Relaxed structures from a DFT study of SiClI adsorbed on Ni/Si-terminated NiSi(111)

They can include metastable forms and reference structures, such as a clean host or a free molecule. Learned potentials proposed many of the starting structures, and made any amorphous part.

A slab (ClINi42Si49), relaxed in rev-vdW-DF2 with the first 51 atoms held:
93
Lattice="12.2077 0 0 -3.6401 9.4845 0 0 0 25" pbc="T T F"
Si 10.925 0.632 6
Si 5.643 3.794 6
Si 0.36 6.955 6
Ni 10.224 2.833 6.214
Ni 4.942 5.995 6.214
Ni -0.341 9.156 6.214
Si 5.426 0.475 6.349
Si 0.144 3.637 6.349
Si 7.069 6.798 6.349
Si 1.746 1.488 6.425
Si 8.671 4.65 6.425
Si 3.389 7.811 6.425
Ni 3.874 2.291 6.56
Ni -1.409 5.453 6.56
Ni 5.516 8.614 6.56
Si 8.455 1.331 6.774
Si 3.172 4.492 6.774
Si -2.11 7.654 6.774
Ni 6.365 2.25 7.511
Ni 1.083 5.412 7.511
Ni 8.008 8.573 7.511
Ni -0.119 1.743 7.78
Ni 6.806 4.905 7.78
Ni 1.523 8.066 7.78
Si 9.998 2.662 8.517
Si 4.716 5.824 8.517
Si -0.567 8.985 8.517
Ni 2.372 1.702 8.731
Ni 9.297 4.863 8.731
Ni 4.015 8.025 8.731
Si 6.102 0.357 8.942
Si 4.499 2.505 8.866
Si 0.82 3.518 8.942
Si -0.783 5.667 8.866
Si 7.745 6.68 8.942
Si 6.142 8.828 8.866
Ni 8.229 1.16 9.077
Ni 2.947 4.321 9.077
Ni -2.336 7.483 9.077
Si 0.603 0.2 9.291
Si 7.528 3.361 9.291
Si 2.246 6.522 9.291
Ni 10.721 1.119 10.028
Ni 5.438 4.28 10.028
Ni 0.156 7.441 10.028
Ni 4.236 0.612 10.296
Ni -1.046 3.773 10.296
Ni 5.879 6.934 10.296
Si 2.147 1.531 11.033
Si 9.072 4.692 11.033
Si 3.789 7.854 11.033
Ni 6.732 0.559 11.22
Ni 1.436 3.727 11.235
Ni 8.356 6.885 11.258
Si 8.868 1.355 11.416
Si 3.566 4.501 11.399
Si -1.707 7.657 11.416
Si 5.178 2.365 11.471
Si -0.098 5.529 11.508
Si 6.814 8.701 11.47
Ni 0.379 0.007 11.584
Ni 7.313 3.166 11.571
Ni 2.038 6.354 11.607
Si -0.315 2.23 11.795
Si 6.615 5.382 11.778
Si 1.322 8.561 11.784
Ni 4.477 6.276 12.54
Ni -0.813 9.452 12.536
Ni 9.777 3.147 12.552
Ni 3.29 2.583 12.832
Ni 4.923 8.936 12.818
Ni -1.985 5.775 12.874
Si 6.568 0.285 13.64
Si 1.302 3.466 13.639
Ni 5.734 2.506 13.693
Si 8.177 6.602 13.668
Ni 7.355 8.836 13.706
Ni 0.485 5.699 13.751
Si 0.925 0.032 13.939
Si 7.864 3.172 13.936
Si 4.221 4.352 13.95
Si 9.506 1.224 14.026
Ni -0.489 1.865 13.986
Ni 6.426 5.006 13.954
Ni 1.108 8.195 13.951
Si 2.628 6.431 14.097
Si -1.077 7.561 14.05
Si 4.198 0.902 14.225
Si -1.051 4.077 14.235
Si 5.79 7.253 14.238
Si 4.101 7.111 15.898
I 3.731 9.298 17.056
Cl 4.281 5.693 17.415

A slab (ClINi42Si49), relaxed in rev-vdW-DF2 with the first 51 atoms held:
93
Lattice="12.2077 0 0 -3.6401 9.4845 0 0 0 25" pbc="T T F"
Si 10.925 0.632 6
Si 5.643 3.794 6
Si 0.36 6.955 6
Ni 10.224 2.833 6.214
Ni 4.942 5.995 6.214
Ni -0.341 9.156 6.214
Si 5.426 0.475 6.349
Si 0.144 3.637 6.349
Si 7.069 6.798 6.349
Si 1.746 1.488 6.425
Si 8.671 4.65 6.425
Si 3.389 7.811 6.425
Ni 3.874 2.291 6.56
Ni -1.409 5.453 6.56
Ni 5.516 8.614 6.56
Si 8.455 1.331 6.774
Si 3.172 4.492 6.774
Si -2.11 7.654 6.774
Ni 6.365 2.25 7.511
Ni 1.083 5.412 7.511
Ni 8.008 8.573 7.511
Ni -0.119 1.743 7.78
Ni 6.806 4.905 7.78
Ni 1.523 8.066 7.78
Si 9.998 2.662 8.517
Si 4.716 5.824 8.517
Si -0.567 8.985 8.517
Ni 2.372 1.702 8.731
Ni 9.297 4.863 8.731
Ni 4.015 8.025 8.731
Si 6.102 0.357 8.942
Si 4.499 2.505 8.866
Si 0.82 3.518 8.942
Si -0.783 5.667 8.866
Si 7.745 6.68 8.942
Si 6.142 8.828 8.866
Ni 8.229 1.16 9.077
Ni 2.947 4.321 9.077
Ni -2.336 7.483 9.077
Si 0.603 0.2 9.291
Si 7.528 3.361 9.291
Si 2.246 6.522 9.291
Ni 10.721 1.119 10.028
Ni 5.438 4.28 10.028
Ni 0.156 7.441 10.028
Ni 4.236 0.612 10.296
Ni -1.046 3.773 10.296
Ni 5.879 6.934 10.296
Si 2.147 1.531 11.033
Si 9.072 4.692 11.033
Si 3.789 7.854 11.033
Ni 8.376 6.881 11.228
Ni 6.711 0.549 11.258
Si 8.862 1.296 11.415
Si 5.218 2.384 11.406
Ni 1.408 3.743 11.409
Si 3.585 4.493 11.397
Si -0.113 5.565 11.437
Si -1.704 7.673 11.43
Si 6.828 8.684 11.483
Ni 0.397 0.024 11.635
Ni 7.337 3.153 11.56
Ni 2.045 6.314 11.557
Si -0.309 2.211 11.785
Si 6.63 5.381 11.781
Si 1.32 8.523 11.767
Ni 9.741 3.103 12.504
Ni 4.496 6.269 12.563
Ni -0.821 9.442 12.616
Ni 3.341 2.552 12.713
Ni 4.929 8.875 12.842
Ni -1.956 5.737 12.862
Si 6.555 0.243 13.644
Ni 5.788 2.495 13.619
Si 8.209 6.552 13.622
Ni 0.524 5.678 13.668
Ni 7.359 8.754 13.708
Ni 11.478 1.679 13.908
Si 7.903 3.232 13.908
Si -0.838 3.912 13.929
Si 2.639 6.559 13.878
Si 1.924 3.915 14.036
Si 4.322 4.31 13.979
Ni 6.46 4.995 13.98
Si -1.073 7.505 14.025
Ni 1.102 8.203 13.957
Si 9.334 1.16 14.091
Si -2.722 9.465 14.076
Si 4.218 0.968 14.191
Si 5.843 7.185 14.275
Si 0.996 2.133 15.278
I 3.768 1.137 16.673
Cl 0.369 2.402 17.252

A slab (ClINi42Si49), relaxed in rev-vdW-DF2 with the first 51 atoms held:
93
Lattice="12.2077 0 0 -3.6401 9.4845 0 0 0 25" pbc="T T F"
Si 10.925 0.632 6
Si 5.643 3.794 6
Si 0.36 6.955 6
Ni 10.224 2.833 6.214
Ni 4.942 5.995 6.214
Ni -0.341 9.156 6.214
Si 5.426 0.475 6.349
Si 0.144 3.637 6.349
Si 7.069 6.798 6.349
Si 1.746 1.488 6.425
Si 8.671 4.65 6.425
Si 3.389 7.811 6.425
Ni 3.874 2.291 6.56
Ni -1.409 5.453 6.56
Ni 5.516 8.614 6.56
Si 8.455 1.331 6.774
Si 3.172 4.492 6.774
Si -2.11 7.654 6.774
Ni 6.365 2.25 7.511
Ni 1.083 5.412 7.511
Ni 8.008 8.573 7.511
Ni -0.119 1.743 7.78
Ni 6.806 4.905 7.78
Ni 1.523 8.066 7.78
Si 9.998 2.662 8.517
Si 4.716 5.824 8.517
Si -0.567 8.985 8.517
Ni 2.372 1.702 8.731
Ni 9.297 4.863 8.731
Ni 4.015 8.025 8.731
Si 6.102 0.357 8.942
Si 4.499 2.505 8.866
Si 0.82 3.518 8.942
Si -0.783 5.667 8.866
Si 7.745 6.68 8.942
Si 6.142 8.828 8.866
Ni 8.229 1.16 9.077
Ni 2.947 4.321 9.077
Ni -2.336 7.483 9.077
Si 0.603 0.2 9.291
Si 7.528 3.361 9.291
Si 2.246 6.522 9.291
Ni 10.721 1.119 10.028
Ni 5.438 4.28 10.028
Ni 0.156 7.441 10.028
Ni 4.236 0.612 10.296
Ni -1.046 3.773 10.296
Ni 5.879 6.934 10.296
Si 2.147 1.531 11.033
Si 9.072 4.692 11.033
Si 3.789 7.854 11.033
Ni 1.437 3.738 11.24
Ni 8.363 6.86 11.234
Ni 6.716 0.564 11.303
Si 3.585 4.492 11.426
Si -1.707 7.662 11.406
Si 6.843 8.694 11.437
Si 8.864 1.353 11.451
Si 5.183 2.367 11.503
Si -0.115 5.542 11.463
Ni 0.398 0 11.571
Ni 7.318 3.168 11.581
Ni 2.026 6.326 11.578
Si -0.276 2.225 11.758
Si 6.577 5.379 11.799
Si 1.298 8.53 11.776
Ni -0.789 9.458 12.522
Ni 9.795 3.144 12.601
Ni 4.462 6.298 12.555
Ni -2.003 5.783 12.836
Ni 4.971 8.888 12.771
Ni 3.318 2.598 12.886
Si 1.279 3.45 13.641
Si 8.187 6.611 13.634
Si 6.528 0.064 13.652
Ni 0.425 5.676 13.689
Ni 7.409 8.838 13.674
Ni 5.831 2.506 13.758
Si 7.94 3.691 13.83
Si 0.977 0.036 13.935
Ni -0.428 1.858 13.942
Si 9.642 1.165 14.011
Si 4.181 4.394 14.046
Ni 6.309 5.152 14.01
Si 2.548 6.357 13.954
Si -1.09 7.551 14.036
Ni 1.1 8.155 13.977
Si 4.176 0.893 14.229
Si 5.819 7.327 14.249
Si -1.101 4.094 14.259
Si 7.591 1.633 15.088
I 10.439 4.161 16.67
Cl 7.346 1.443 17.13

A slab (ClINi42Si49), relaxed in rev-vdW-DF2 with the first 51 atoms held:
93
Lattice="12.2077 0 0 -3.6401 9.4845 0 0 0 25" pbc="T T F"
Si 10.925 0.632 6
Si 5.643 3.794 6
Si 0.36 6.955 6
Ni 10.224 2.833 6.214
Ni 4.942 5.995 6.214
Ni -0.341 9.156 6.214
Si 5.426 0.475 6.349
Si 0.144 3.637 6.349
Si 7.069 6.798 6.349
Si 1.746 1.488 6.425
Si 8.671 4.65 6.425
Si 3.389 7.811 6.425
Ni 3.874 2.291 6.56
Ni -1.409 5.453 6.56
Ni 5.516 8.614 6.56
Si 8.455 1.331 6.774
Si 3.172 4.492 6.774
Si -2.11 7.654 6.774
Ni 6.365 2.25 7.511
Ni 1.083 5.412 7.511
Ni 8.008 8.573 7.511
Ni -0.119 1.743 7.78
Ni 6.806 4.905 7.78
Ni 1.523 8.066 7.78
Si 9.998 2.662 8.517
Si 4.716 5.824 8.517
Si -0.567 8.985 8.517
Ni 2.372 1.702 8.731
Ni 9.297 4.863 8.731
Ni 4.015 8.025 8.731
Si 6.102 0.357 8.942
Si 4.499 2.505 8.866
Si 0.82 3.518 8.942
Si -0.783 5.667 8.866
Si 7.745 6.68 8.942
Si 6.142 8.828 8.866
Ni 8.229 1.16 9.077
Ni 2.947 4.321 9.077
Ni -2.336 7.483 9.077
Si 0.603 0.2 9.291
Si 7.528 3.361 9.291
Si 2.246 6.522 9.291
Ni 10.721 1.119 10.028
Ni 5.438 4.28 10.028
Ni 0.156 7.441 10.028
Ni 4.236 0.612 10.296
Ni -1.046 3.773 10.296
Ni 5.879 6.934 10.296
Si 2.147 1.531 11.033
Si 9.072 4.692 11.033
Si 3.789 7.854 11.033
Ni 1.45 3.72 11.217
Ni 8.36 6.889 11.235
Ni 6.713 0.564 11.259
Si 8.857 1.336 11.416
Si 3.586 4.518 11.415
Si -1.718 7.665 11.395
Si 5.17 2.378 11.47
Si -0.105 5.527 11.47
Si 6.825 8.691 11.508
Ni 0.394 0.032 11.605
Ni 7.303 3.17 11.585
Ni 2.03 6.327 11.571
Si -0.324 2.239 11.785
Si 6.61 5.392 11.795
Si 1.332 8.544 11.777
Ni 9.752 3.132 12.539
Ni -0.81 9.438 12.546
Ni 4.493 6.31 12.555
Ni 3.279 2.616 12.82
Ni -1.995 5.745 12.832
Ni 4.938 8.938 12.875
Si 1.273 3.447 13.614
Si 8.228 6.636 13.642
Si 6.53 0.278 13.669
Ni 5.711 2.515 13.706
Ni 0.452 5.669 13.692
Ni 7.406 8.866 13.751
Si 7.849 3.196 13.941
Si 2.58 6.343 13.939
Si -1.064 7.509 13.943
Ni -0.54 1.883 13.956
Si 4.226 4.389 14.022
Ni 6.438 5.031 13.987
Ni 1.136 8.173 13.955
Si 0.976 0.123 14.08
Si 9.485 1.241 14.051
Si 4.142 0.938 14.243
Si -1.09 4.073 14.234
Si 5.873 7.241 14.237
Si 2.439 0.782 15.888
Cl 2.078 2.562 16.924
I -1.03 8.465 17.598

A slab (ClINi42Si49), relaxed in rev-vdW-DF2 with the first 51 atoms held:
93
Lattice="12.2077 0 0 -3.6401 9.4845 0 0 0 25" pbc="T T F"
Si 10.925 0.632 6
Si 5.643 3.794 6
Si 0.36 6.955 6
Ni 10.224 2.833 6.214
Ni 4.942 5.995 6.214
Ni -0.341 9.156 6.214
Si 5.426 0.475 6.349
Si 0.144 3.637 6.349
Si 7.069 6.798 6.349
Si 1.746 1.488 6.425
Si 8.671 4.65 6.425
Si 3.389 7.811 6.425
Ni 3.874 2.291 6.56
Ni -1.409 5.453 6.56
Ni 5.516 8.614 6.56
Si 8.455 1.331 6.774
Si 3.172 4.492 6.774
Si -2.11 7.654 6.774
Ni 6.365 2.25 7.511
Ni 1.083 5.412 7.511
Ni 8.008 8.573 7.511
Ni -0.119 1.743 7.78
Ni 6.806 4.905 7.78
Ni 1.523 8.066 7.78
Si 9.998 2.662 8.517
Si 4.716 5.824 8.517
Si -0.567 8.985 8.517
Ni 2.372 1.702 8.731
Ni 9.297 4.863 8.731
Ni 4.015 8.025 8.731
Si 6.102 0.357 8.942
Si 4.499 2.505 8.866
Si 0.82 3.518 8.942
Si -0.783 5.667 8.866
Si 7.745 6.68 8.942
Si 6.142 8.828 8.866
Ni 8.229 1.16 9.077
Ni 2.947 4.321 9.077
Ni -2.336 7.483 9.077
Si 0.603 0.2 9.291
Si 7.528 3.361 9.291
Si 2.246 6.522 9.291
Ni 10.721 1.119 10.028
Ni 5.438 4.28 10.028
Ni 0.156 7.441 10.028
Ni 4.236 0.612 10.296
Ni -1.046 3.773 10.296
Ni 5.879 6.934 10.296
Si 2.147 1.531 11.033
Si 9.072 4.692 11.033
Si 3.789 7.854 11.033
Ni 1.45 3.716 11.201
Ni 8.366 6.888 11.221
Ni 6.711 0.571 11.274
Si 8.858 1.353 11.412
Si 3.579 4.521 11.406
Si -1.7 7.671 11.402
Si 5.165 2.389 11.451
Si -0.095 5.525 11.463
Si 6.819 8.698 11.466
Ni 0.394 0.022 11.621
Ni 7.304 3.175 11.581
Ni 2.029 6.33 11.579
Si -0.323 2.226 11.836
Si 6.607 5.394 11.789
Si 1.327 8.542 11.786
Ni 9.762 3.143 12.545
Ni 4.498 6.31 12.541
Ni -0.808 9.447 12.581
Ni 3.27 2.638 12.806
Ni -1.993 5.754 12.791
Ni 4.936 8.945 12.861
Si 1.276 3.496 13.597
Si 8.192 6.605 13.605
Si 6.538 0.272 13.675
Ni 5.72 2.518 13.675
Ni 0.476 5.695 13.706
Ni 7.341 8.844 13.687
Si 7.848 3.214 13.931
Si 2.608 6.397 13.937
Si 9.473 1.263 14.031
Si 4.22 4.403 14.024
Ni 6.426 5.033 13.984
Si -0.994 7.447 14.034
Ni 1.152 8.202 13.981
Si -2.674 9.109 14.003
Ni -0.594 2.029 14.1
Si 4.145 0.972 14.192
Si -1.129 4.186 14.244
Si 5.819 7.234 14.258
Si 0.627 1.143 15.712
I 3.13 1.573 16.646
Cl 12.016 0.443 17.497

A slab (ClINi42Si49), relaxed in rev-vdW-DF2 with the first 51 atoms held:
93
Lattice="12.2077 0 0 -3.6401 9.4845 0 0 0 25" pbc="T T F"
Si 10.925 0.632 6
Si 5.643 3.794 6
Si 0.36 6.955 6
Ni 10.224 2.833 6.214
Ni 4.942 5.995 6.214
Ni -0.341 9.156 6.214
Si 5.426 0.475 6.349
Si 0.144 3.637 6.349
Si 7.069 6.798 6.349
Si 1.746 1.488 6.425
Si 8.671 4.65 6.425
Si 3.389 7.811 6.425
Ni 3.874 2.291 6.56
Ni -1.409 5.453 6.56
Ni 5.516 8.614 6.56
Si 8.455 1.331 6.774
Si 3.172 4.492 6.774
Si -2.11 7.654 6.774
Ni 6.365 2.25 7.511
Ni 1.083 5.412 7.511
Ni 8.008 8.573 7.511
Ni -0.119 1.743 7.78
Ni 6.806 4.905 7.78
Ni 1.523 8.066 7.78
Si 9.998 2.662 8.517
Si 4.716 5.824 8.517
Si -0.567 8.985 8.517
Ni 2.372 1.702 8.731
Ni 9.297 4.863 8.731
Ni 4.015 8.025 8.731
Si 6.102 0.357 8.942
Si 4.499 2.505 8.866
Si 0.82 3.518 8.942
Si -0.783 5.667 8.866
Si 7.745 6.68 8.942
Si 6.142 8.828 8.866
Ni 8.229 1.16 9.077
Ni 2.947 4.321 9.077
Ni -2.336 7.483 9.077
Si 0.603 0.2 9.291
Si 7.528 3.361 9.291
Si 2.246 6.522 9.291
Ni 10.721 1.119 10.028
Ni 5.438 4.28 10.028
Ni 0.156 7.441 10.028
Ni 4.236 0.612 10.296
Ni -1.046 3.773 10.296
Ni 5.879 6.934 10.296
Si 2.147 1.531 11.033
Si 9.072 4.692 11.033
Si 3.789 7.854 11.033
Ni 6.733 0.558 11.227
Ni 1.429 3.71 11.257
Si 8.861 1.351 11.43
Si 3.58 4.458 11.414
Si -0.065 5.545 11.406
Ni 8.333 6.904 11.41
Si -1.697 7.655 11.398
Si 6.812 8.727 11.437
Si 5.186 2.362 11.482
Ni 7.323 3.186 11.635
Ni 2.055 6.315 11.56
Ni -3.237 9.475 11.557
Si -0.322 2.2 11.767
Si 6.615 5.373 11.786
Si 1.347 8.542 11.781
Ni 4.458 6.265 12.505
Ni 9.744 3.119 12.616
Ni -0.787 9.43 12.563
Ni -1.941 5.714 12.713
Ni 3.286 2.552 12.842
Ni 4.97 8.899 12.862
Si 6.567 0.23 13.622
Si 1.274 3.407 13.642
Ni 0.504 5.659 13.62
Ni 5.718 2.432 13.708
Ni 7.449 8.84 13.667
Si 0.996 0.236 13.878
Ni 6.19 4.842 13.909
Si 2.62 6.396 13.908
Si 6.087 7.074 13.93
Si 9.492 1.181 14.024
Ni -0.54 1.881 13.957
Si 8.849 7.078 14.036
Si -0.961 7.473 13.98
Ni 1.177 8.158 13.98
Si 7.844 3.146 14.077
Si 4.048 4.322 14.091
Si -1.065 4.13 14.192
Si 4.201 0.864 14.274
Si 7.917 5.297 15.273
I -1.485 4.275 16.677
Cl 7.32 5.56 17.256
